Relaxed structures from a DFT study of CFO adsorbed on Co(0001)

They can include metastable forms and reference structures, such as a clean host or a free molecule. Learned potentials proposed many of the starting structures, and made any amorphous part.

A slab (CCo64FO, net moment 103.5 μB), relaxed in rev-vdW-DF2 with the first 32 atoms held:
67
Lattice="9.913 0 0 -4.9565 8.5849 0 0 0 22.5" pbc="T T F"
Co 0 1.431 6
Co 2.478 1.431 6
Co 4.957 1.431 6
Co 7.435 1.431 6
Co -1.239 3.577 6
Co 1.239 3.577 6
Co 3.717 3.577 6
Co 6.196 3.577 6
Co -2.478 5.723 6
Co 0 5.723 6
Co 2.478 5.723 6
Co 4.957 5.723 6
Co -3.717 7.87 6
Co -1.239 7.87 6
Co 1.239 7.87 6
Co 3.717 7.87 6
Co 1.239 0.715 8.001
Co 3.717 0.715 8.001
Co 6.196 0.715 8.001
Co 8.674 0.715 8.001
Co 0 2.862 8.001
Co 2.478 2.862 8.001
Co 4.957 2.862 8.001
Co 7.435 2.862 8.001
Co -1.239 5.008 8.001
Co 1.239 5.008 8.001
Co 3.717 5.008 8.001
Co 6.196 5.008 8.001
Co -2.478 7.154 8.001
Co 0 7.154 8.001
Co 2.478 7.154 8.001
Co 4.957 7.154 8.001
Co 0.009 1.427 10.039
Co 4.959 1.42 10.036
Co 7.442 1.424 10.038
Co -1.232 3.574 10.037
Co 1.256 3.567 10.049
Co 3.713 3.566 10.048
Co 6.2 3.572 10.04
Co -2.473 5.717 10.041
Co 0.005 5.717 10.035
Co 2.484 5.719 10.035
Co 4.964 5.717 10.033
Co -3.707 7.864 10.036
Co -1.233 7.868 10.025
Co 1.247 7.862 10.035
Co 3.726 7.864 10.037
Co 2.496 1.435 10.066
Co 1.234 0.696 11.969
Co 3.733 0.689 12.047
Co 6.209 0.708 11.978
Co 8.676 0.709 11.978
Co -0.015 2.861 11.971
Co 4.983 2.855 11.965
Co 7.442 2.858 11.981
Co -1.234 5.006 11.98
Co 1.237 5.021 11.972
Co 3.727 5.021 11.965
Co 6.198 5.007 11.98
Co -2.473 7.144 11.974
Co 4.961 7.149 11.975
Co 0.004 7.154 11.972
Co 2.484 7.154 11.975
Co 2.468 2.892 12.065
C 3.386 1.287 13.773
O 2.756 2.334 14.027
F 3.8 0.598 14.867

A slab (CCo64FO, net moment 103.5 μB), relaxed in rev-vdW-DF2 with the first 32 atoms held:
67
Lattice="9.913 0 0 -4.9565 8.5849 0 0 0 22.5" pbc="T T F"
Co 0 1.431 6
Co 2.478 1.431 6
Co 4.957 1.431 6
Co 7.435 1.431 6
Co -1.239 3.577 6
Co 1.239 3.577 6
Co 3.717 3.577 6
Co 6.196 3.577 6
Co -2.478 5.723 6
Co 0 5.723 6
Co 2.478 5.723 6
Co 4.957 5.723 6
Co -3.717 7.87 6
Co -1.239 7.87 6
Co 1.239 7.87 6
Co 3.717 7.87 6
Co 1.239 0.715 8.001
Co 3.717 0.715 8.001
Co 6.196 0.715 8.001
Co 8.674 0.715 8.001
Co 0 2.862 8.001
Co 2.478 2.862 8.001
Co 4.957 2.862 8.001
Co 7.435 2.862 8.001
Co -1.239 5.008 8.001
Co 1.239 5.008 8.001
Co 3.717 5.008 8.001
Co 6.196 5.008 8.001
Co -2.478 7.154 8.001
Co 0 7.154 8.001
Co 2.478 7.154 8.001
Co 4.957 7.154 8.001
Co 0 1.42 10.047
Co 2.485 1.43 10.031
Co 4.966 1.431 10.025
Co 1.25 3.576 10.033
Co 3.729 3.578 10.041
Co -2.469 5.72 10.036
Co 0.007 5.719 10.034
Co 2.49 5.722 10.04
Co 4.967 5.72 10.033
Co -3.709 7.866 10.036
Co -1.23 7.866 10.034
Co 1.249 7.868 10.028
Co 3.724 7.874 10.045
Co 7.44 1.422 10.072
Co -1.24 3.569 10.051
Co 6.212 3.568 10.051
Co 1.263 0.71 11.97
Co 3.715 0.711 11.968
Co 6.144 0.687 12.02
Co 8.727 0.707 12.05
Co 0.042 2.886 11.959
Co 2.491 2.862 11.975
Co 4.943 2.865 11.975
Co 7.445 2.876 12.046
Co -1.232 5.017 11.975
Co 1.248 5.017 11.978
Co 3.731 5.014 11.979
Co 6.205 5.009 11.975
Co -2.473 7.15 11.975
Co 2.475 7.147 11.974
Co 0.002 7.15 11.974
Co 4.967 7.151 11.971
C 6.782 1.35 13.624
O 8.026 1.579 13.798
F 6.039 1.551 14.738

A slab (CCo64FO, net moment 103.5 μB), relaxed in rev-vdW-DF2 with the first 32 atoms held:
67
Lattice="9.913 0 0 -4.9565 8.5849 0 0 0 22.5" pbc="T T F"
Co 0 1.431 6
Co 2.478 1.431 6
Co 4.957 1.431 6
Co 7.435 1.431 6
Co -1.239 3.577 6
Co 1.239 3.577 6
Co 3.717 3.577 6
Co 6.196 3.577 6
Co -2.478 5.723 6
Co 0 5.723 6
Co 2.478 5.723 6
Co 4.957 5.723 6
Co -3.717 7.87 6
Co -1.239 7.87 6
Co 1.239 7.87 6
Co 3.717 7.87 6
Co 1.239 0.715 8.001
Co 3.717 0.715 8.001
Co 6.196 0.715 8.001
Co 8.674 0.715 8.001
Co 0 2.862 8.001
Co 2.478 2.862 8.001
Co 4.957 2.862 8.001
Co 7.435 2.862 8.001
Co -1.239 5.008 8.001
Co 1.239 5.008 8.001
Co 3.717 5.008 8.001
Co 6.196 5.008 8.001
Co -2.478 7.154 8.001
Co 0 7.154 8.001
Co 2.478 7.154 8.001
Co 4.957 7.154 8.001
Co -0.004 1.42 10.048
Co 2.483 1.426 10.04
Co 4.964 1.428 10.037
Co 7.452 1.421 10.05
Co -1.233 3.573 10.035
Co 1.247 3.571 10.033
Co 3.723 3.571 10.041
Co 6.201 3.571 10.035
Co -2.47 5.716 10.035
Co 0.008 5.718 10.037
Co 2.489 5.718 10.036
Co 4.963 5.722 10.025
Co -3.714 7.858 10.037
Co -1.232 7.863 10.038
Co 1.248 7.866 10.039
Co 3.736 7.874 10.066
Co 1.266 0.708 11.965
Co 3.725 0.712 11.981
Co 6.18 0.714 11.971
Co 0.01 2.875 11.965
Co 2.481 2.861 11.98
Co 4.961 2.86 11.98
Co 7.433 2.875 11.972
Co -1.233 5.008 11.975
Co 1.244 5.003 11.975
Co 3.723 4.997 11.974
Co 6.2 5.008 11.972
Co -2.465 7.147 11.978
Co 0.002 7.148 11.978
Co 2.473 7.135 11.969
Co 4.972 7.128 12.047
Co 8.665 0.746 12.065
C 4.614 7.719 13.773
O 8.945 0.183 14.026
F 5.015 7.022 14.867

A slab (CCo64FO, net moment 103.7 μB), relaxed in rev-vdW-DF2 with the first 32 atoms held:
67
Lattice="9.913 0 0 -4.9565 8.5849 0 0 0 22.5" pbc="T T F"
Co 0 1.431 6
Co 2.478 1.431 6
Co 4.957 1.431 6
Co 7.435 1.431 6
Co -1.239 3.577 6
Co 1.239 3.577 6
Co 3.717 3.577 6
Co 6.196 3.577 6
Co -2.478 5.723 6
Co 0 5.723 6
Co 2.478 5.723 6
Co 4.957 5.723 6
Co -3.717 7.87 6
Co -1.239 7.87 6
Co 1.239 7.87 6
Co 3.717 7.87 6
Co 1.239 0.715 8.001
Co 3.717 0.715 8.001
Co 6.196 0.715 8.001
Co 8.674 0.715 8.001
Co 0 2.862 8.001
Co 2.478 2.862 8.001
Co 4.957 2.862 8.001
Co 7.435 2.862 8.001
Co -1.239 5.008 8.001
Co 1.239 5.008 8.001
Co 3.717 5.008 8.001
Co 6.196 5.008 8.001
Co -2.478 7.154 8.001
Co 0 7.154 8.001
Co 2.478 7.154 8.001
Co 4.957 7.154 8.001
Co 0.013 1.43 10.042
Co 2.493 1.42 10.048
Co 4.955 1.421 10.049
Co 7.447 1.428 10.033
Co -1.226 3.574 10.04
Co 1.25 3.573 10.033
Co 3.727 3.572 10.036
Co 6.205 3.57 10.03
Co -2.467 5.719 10.025
Co 0.009 5.728 10.05
Co 2.487 5.719 10.036
Co 4.966 5.72 10.033
Co -3.707 7.867 10.029
Co 1.241 7.859 10.05
Co 3.726 7.866 10.036
Co -1.237 7.865 10.073
Co 1.234 0.708 11.976
Co 6.245 0.729 11.96
Co 8.691 0.711 11.979
Co 0.017 2.863 11.98
Co 2.486 2.862 11.972
Co 4.969 2.873 11.97
Co 7.446 2.865 11.975
Co -1.238 4.988 11.975
Co 1.25 5.006 11.975
Co 3.722 5.005 11.974
Co 6.196 4.998 11.967
Co -2.525 7.116 12.02
Co 0.027 7.149 12.046
Co 2.497 7.146 11.976
Co 4.959 7.147 11.974
Co 3.74 0.755 12.051
C -1.632 7.339 13.625
O -0.796 8.29 13.795
F -1.838 6.602 14.742

A slab (CCo64FO, net moment 103.5 μB), relaxed in rev-vdW-DF2 with the first 32 atoms held:
67
Lattice="9.913 0 0 -4.9565 8.5849 0 0 0 22.5" pbc="T T F"
Co 0 1.431 6
Co 2.478 1.431 6
Co 4.957 1.431 6
Co 7.435 1.431 6
Co -1.239 3.577 6
Co 1.239 3.577 6
Co 3.717 3.577 6
Co 6.196 3.577 6
Co -2.478 5.723 6
Co 0 5.723 6
Co 2.478 5.723 6
Co 4.957 5.723 6
Co -3.717 7.87 6
Co -1.239 7.87 6
Co 1.239 7.87 6
Co 3.717 7.87 6
Co 1.239 0.715 8.001
Co 3.717 0.715 8.001
Co 6.196 0.715 8.001
Co 8.674 0.715 8.001
Co 0 2.862 8.001
Co 2.478 2.862 8.001
Co 4.957 2.862 8.001
Co 7.435 2.862 8.001
Co -1.239 5.008 8.001
Co 1.239 5.008 8.001
Co 3.717 5.008 8.001
Co 6.196 5.008 8.001
Co -2.478 7.154 8.001
Co 0 7.154 8.001
Co 2.478 7.154 8.001
Co 4.957 7.154 8.001
Co 0.005 1.426 10.04
Co 2.485 1.428 10.037
Co 4.974 1.421 10.05
Co 7.43 1.42 10.047
Co -1.232 3.571 10.033
Co 1.245 3.571 10.041
Co 3.723 3.571 10.035
Co 6.201 3.573 10.035
Co -2.47 5.718 10.037
Co 0.01 5.718 10.036
Co 2.485 5.722 10.025
Co 4.964 5.716 10.035
Co -3.71 7.863 10.038
Co -1.231 7.865 10.039
Co 3.72 7.858 10.036
Co 1.257 7.874 10.066
Co 1.246 0.712 11.981
Co 3.702 0.714 11.971
Co 8.7 0.708 11.965
Co 0.003 2.861 11.98
Co 2.483 2.86 11.98
Co 4.954 2.874 11.972
Co 7.445 2.875 11.965
Co -1.234 5.003 11.975
Co 1.244 4.997 11.974
Co 3.721 5.007 11.972
Co 6.202 5.008 11.975
Co -2.476 7.147 11.978
Co -0.005 7.135 11.969
Co 2.494 7.128 12.047
Co 4.969 7.147 11.978
Co 6.186 0.746 12.066
C 2.137 7.72 13.773
O 6.466 0.183 14.026
F 2.543 7.026 14.867
